Relaxed structures: MnPd4

Films of MnPd4 with (110) faces were cut to different thicknesses. Each has the bulk's composition, and bare surfaces. Indices refer to the conventional cell of the ordered crystal (I4/m). On the cubic axes of the simpler crystal in which Mn and Pd aren't told apart, (110) is of the type {210}. The in-plane lattice was held at the bulk's, and all atoms relaxed.

The (110) surface of MnPd4 (I4/m), 4.3 Å film, spin-polarized, not the ground state, relaxed in r2SCAN:
5
Lattice="3.9451 0 0 -1.9726 4.3541 0 0 0 16.439" pbc="T T F"
Pd 1.973 3.517 6.662
Pd 0 1.767 7.293
Mn 1.973 0 8.219
Pd 1.973 2.587 9.146
Pd 0 0.838 9.777

The (110) surface of MnPd4 (I4/m), 4.3 Å film, spin-polarized, not the ground state, relaxed in PBEsol:
5
Lattice="3.9058 0 0 -1.9529 4.3012 0 0 0 16.439" pbc="T T F"
Pd 1.953 3.493 6.691
Pd 0 1.768 7.295
Mn 1.953 0 8.219
Pd 1.953 2.533 9.144
Pd 0 0.808 9.748

The (110) surface of MnPd4 (I4/m), 8.6 Å film, spin-polarized, not the ground state, relaxed in r2SCAN:
10
Lattice="3.9451 0 0 -1.9726 4.3541 0 0 0 20.7406" pbc="T T F"
Pd 1.973 3.528 6.576
Pd 0 1.766 7.326
Mn 1.973 0.023 8.163
Pd 1.973 2.594 9.069
Pd 0 0.851 9.945
Pd 0 3.503 10.796
Pd 1.973 1.76 11.672
Mn 1.973 4.331 12.577
Pd 0 2.588 13.415
Pd 1.973 0.826 14.164

The (110) surface of MnPd4 (I4/m), 8.6 Å film, spin-polarized, not the ground state, relaxed in PBEsol:
10
Lattice="3.9058 0 0 -1.9529 4.3012 0 0 0 20.7406" pbc="T T F"
Pd 1.953 3.476 6.634
Pd 0 1.74 7.345
Mn 1.953 0.021 8.197
Pd 1.953 2.568 9.092
Pd 0 0.845 9.933
Pd 0 3.456 10.807
Pd 1.953 1.733 11.648
Mn 1.953 4.28 12.544
Pd 0 2.561 13.396
Pd 1.953 0.825 14.106

The (110) surface of MnPd4 (I4/m), 12.9 Å film, spin-polarized, not the ground state, relaxed in r2SCAN:
15
Lattice="3.9451 0 0 -1.9726 4.3541 0 0 0 25.0422" pbc="T T F"
Pd 1.973 3.504 6.562
Pd 0 1.745 7.296
Mn 1.973 0.021 8.122
Pd 1.973 2.589 9.053
Pd 0 0.854 9.924
Pd 0 3.501 10.767
Pd 1.973 1.757 11.668
Mn 0 0 12.521
Pd 0 2.597 13.374
Pd 1.973 0.853 14.275
Pd 1.973 3.5 15.118
Pd 0 1.765 15.99
Mn 0 4.334 16.92
Pd 1.973 2.61 17.746
Pd 0 0.85 18.48

The (110) surface of MnPd4 (I4/m), 12.9 Å film, spin-polarized, not the ground state, relaxed in PBEsol:
15
Lattice="3.9058 0 0 -1.9529 4.3012 0 0 0 25.0422" pbc="T T F"
Pd 1.953 3.458 6.64
Pd 0 1.724 7.346
Mn 1.953 0.02 8.182
Pd 1.953 2.564 9.1
Pd 0 0.846 9.943
Pd 0 3.451 10.803
Pd 1.953 1.725 11.672
Mn 0 0 12.521
Pd 0 2.577 13.371
Pd 1.953 0.85 14.239
Pd 1.953 3.455 15.099
Pd 0 1.737 15.943
Mn 0 4.281 16.861
Pd 1.953 2.577 17.696
Pd 0 0.843 18.402
